Relaxed structures: V12Pt3As

One point defect at a time was put into V12Pt3As: Pt-on-V antisite (site 2 of 5); V vacancy (site 4 of 5). The perfect cell has 32 atoms. Its lattice was held, and the atoms relaxed.

V12Pt3As (Pmmm), relaxed in r2SCAN:
{"group": "Pmmm", "cell": {"a": 4.767, "b": 4.775, "c": 9.529}, "sites": [["As", "1h", 0.5, 0.5, 0.5], ["Pt", "1f", 0.5, 0.5, 0], ["Pt", "2q", 0, 0, 0.2472], ["V", "2i", 0.251, 0, 0], ["V", "2j", 0.2508, 0, 0.5], ["V", "2r", 0, 0.5, 0.122], ["V", "2r", 0, 0.5, 0.3722], ["V", "4v", 0.5, 0.2486, 0.2553]]}

V12Pt3As (Pmmm), relaxed in PBEsol:
{"group": "Pmmm", "cell": {"a": 4.738, "b": 4.742, "c": 9.473}, "sites": [["As", "1h", 0.5, 0.5, 0.5], ["Pt", "1f", 0.5, 0.5, 0], ["Pt", "2q", 0, 0, 0.248], ["V", "2i", 0.2503, 0, 0], ["V", "2j", 0.2505, 0, 0.5], ["V", "2r", 0, 0.5, 0.1221], ["V", "2r", 0, 0.5, 0.3723], ["V", "4v", 0.5, 0.2491, 0.2549]]}

V12Pt3As (Pmmm), relaxed in r2SCAN+SOC:
{"group": "Pmmm", "cell": {"a": 4.766, "b": 4.772, "c": 9.524}, "sites": [["As", "1h", 0.5, 0.5, 0.5], ["Pt", "1f", 0.5, 0.5, 0], ["Pt", "2q", 0, 0, 0.2474], ["V", "2i", 0.251, 0, 0], ["V", "2j", 0.2507, 0, 0.5], ["V", "2r", 0, 0.5, 0.122], ["V", "2r", 0, 0.5, 0.3721], ["V", "4v", 0.5, 0.2486, 0.2551]]}

A neutral Pt-on-V antisite (site 2 of 5) in V12Pt3As (Pmmm), 32-atom cell, relaxed in r2SCAN:
{"group": "Fmm2", "cell": {"a": 9.549, "b": 19.058, "c": 9.534}, "sites": [["As", "8d", 0.2438, 0, 0.5061], ["Pt", "4a", 0, 0, 0.8763], ["Pt", "8b", 0.25, 0.25, 0.4983], ["Pt", "8c", 0, 0.1264, 0.2515], ["Pt", "8c", 0, 0.1292, 0.7487], ["V", "4a", 0, 0, 0.1381], ["V", "4a", 0, 0, 0.3758], ["V", "4a", 0, 0, 0.6168], ["V", "8c", 0, 0.2495, 0.1239], ["V", "8c", 0, 0.2497, 0.3758], ["V", "16e", 0.1238, 0.122, 0.9989], ["V", "16e", 0.1255, 0.1223, 0.5003], ["V", "16e", 0.247, 0.1888, 0.2484], ["V", "16e", 0.2485, 0.0636, 0.7485]]}

A neutral Pt-on-V antisite (site 2 of 5) in V12Pt3As (Pmmm), 32-atom cell, relaxed in PBEsol:
{"group": "Fmm2", "cell": {"a": 9.485, "b": 18.946, "c": 9.476}, "sites": [["As", "8d", 0.2439, 0, 0.5064], ["Pt", "4a", 0, 0, 0.8766], ["Pt", "8b", 0.25, 0.25, 0.4982], ["Pt", "8c", 0, 0.126, 0.2515], ["Pt", "8c", 0, 0.1289, 0.7484], ["V", "4a", 0, 0, 0.138], ["V", "4a", 0, 0, 0.3757], ["V", "4a", 0, 0, 0.6165], ["V", "8c", 0, 0.2493, 0.124], ["V", "8c", 0, 0.2497, 0.3754], ["V", "16e", 0.1238, 0.1222, 0.9988], ["V", "16e", 0.1261, 0.1226, 0.5001], ["V", "16e", 0.247, 0.1887, 0.2483], ["V", "16e", 0.2486, 0.0634, 0.749]]}

A neutral Pt-on-V antisite (site 2 of 5) in V12Pt3As (Pmmm), 32-atom cell, relaxed in r2SCAN+SOC:
{"group": "Fmm2", "cell": {"a": 9.544, "b": 19.048, "c": 9.531}, "sites": [["As", "8d", 0.2437, 0, 0.5061], ["Pt", "4a", 0, 0, 0.8764], ["Pt", "8b", 0.25, 0.25, 0.4983], ["Pt", "8c", 0, 0.1264, 0.2514], ["Pt", "8c", 0, 0.129, 0.7487], ["V", "4a", 0, 0, 0.1379], ["V", "4a", 0, 0, 0.3758], ["V", "4a", 0, 0, 0.617], ["V", "8c", 0, 0.2495, 0.1239], ["V", "8c", 0, 0.2498, 0.3758], ["V", "16e", 0.1238, 0.1221, 0.9989], ["V", "16e", 0.1254, 0.1225, 0.5002], ["V", "16e", 0.2471, 0.1888, 0.2484], ["V", "16e", 0.2486, 0.0636, 0.7486]]}

A neutral V vacancy (site 4 of 5) in V12Pt3As (Pmmm), 32-atom cell, relaxed in r2SCAN:
{"group": "Fmm2", "cell": {"a": 9.534, "b": 9.549, "c": 19.058}, "sites": [["As", "8d", 0.2496, 0, 0], ["Pt", "8c", 0, 0.2493, 0.6241], ["Pt", "8c", 0, 0.2495, 0.8738], ["Pt", "8d", 0.2496, 0, 0.2501], ["V", "4a", 0, 0, 0.0642], ["V", "4a", 0, 0, 0.1885], ["V", "4a", 0, 0, 0.3133], ["V", "4a", 0, 0, 0.4403], ["V", "4a", 0, 0, 0.6842], ["V", "4a", 0, 0, 0.8107], ["V", "4a", 0, 0, 0.9362], ["V", "16e", 0.1254, 0.2496, 0.2498], ["V", "16e", 0.1261, 0.2481, 0.0003], ["V", "16e", 0.2467, 0.1265, 0.6232], ["V", "16e", 0.2493, 0.1256, 0.8774]]}

A neutral V vacancy (site 4 of 5) in V12Pt3As (Pmmm), 32-atom cell, relaxed in PBEsol:
{"group": "Fmm2", "cell": {"a": 9.476, "b": 9.485, "c": 18.946}, "sites": [["As", "8d", 0.25, 0, 0.5002], ["Pt", "8c", 0, 0.2494, 0.8742], ["Pt", "8c", 0, 0.2497, 0.6237], ["Pt", "8d", 0.2495, 0, 0.2499], ["V", "4a", 0, 0, 0.0639], ["V", "4a", 0, 0, 0.1885], ["V", "4a", 0, 0, 0.3133], ["V", "4a", 0, 0, 0.4408], ["V", "4a", 0, 0, 0.6838], ["V", "4a", 0, 0, 0.811], ["V", "4a", 0, 0, 0.9364], ["V", "16e", 0.125, 0.2499, 0.2498], ["V", "16e", 0.1261, 0.2478, 0.0001], ["V", "16e", 0.2468, 0.1264, 0.6234], ["V", "16e", 0.2498, 0.1254, 0.8773]]}

A neutral V vacancy (site 4 of 5) in V12Pt3As (Pmmm), 32-atom cell, relaxed in r2SCAN+SOC:
{"group": "Fmm2", "cell": {"a": 9.531, "b": 9.544, "c": 19.048}, "sites": [["As", "8d", 0.2497, 0, 0], ["Pt", "8c", 0, 0.2494, 0.6241], ["Pt", "8c", 0, 0.2495, 0.8739], ["Pt", "8d", 0.2496, 0, 0.2501], ["V", "4a", 0, 0, 0.0642], ["V", "4a", 0, 0, 0.1886], ["V", "4a", 0, 0, 0.3132], ["V", "4a", 0, 0, 0.4403], ["V", "4a", 0, 0, 0.684], ["V", "4a", 0, 0, 0.8106], ["V", "4a", 0, 0, 0.9362], ["V", "16e", 0.1253, 0.2496, 0.2498], ["V", "16e", 0.126, 0.2481, 0.0003], ["V", "16e", 0.2468, 0.1266, 0.6233], ["V", "16e", 0.2492, 0.1256, 0.8773]]}
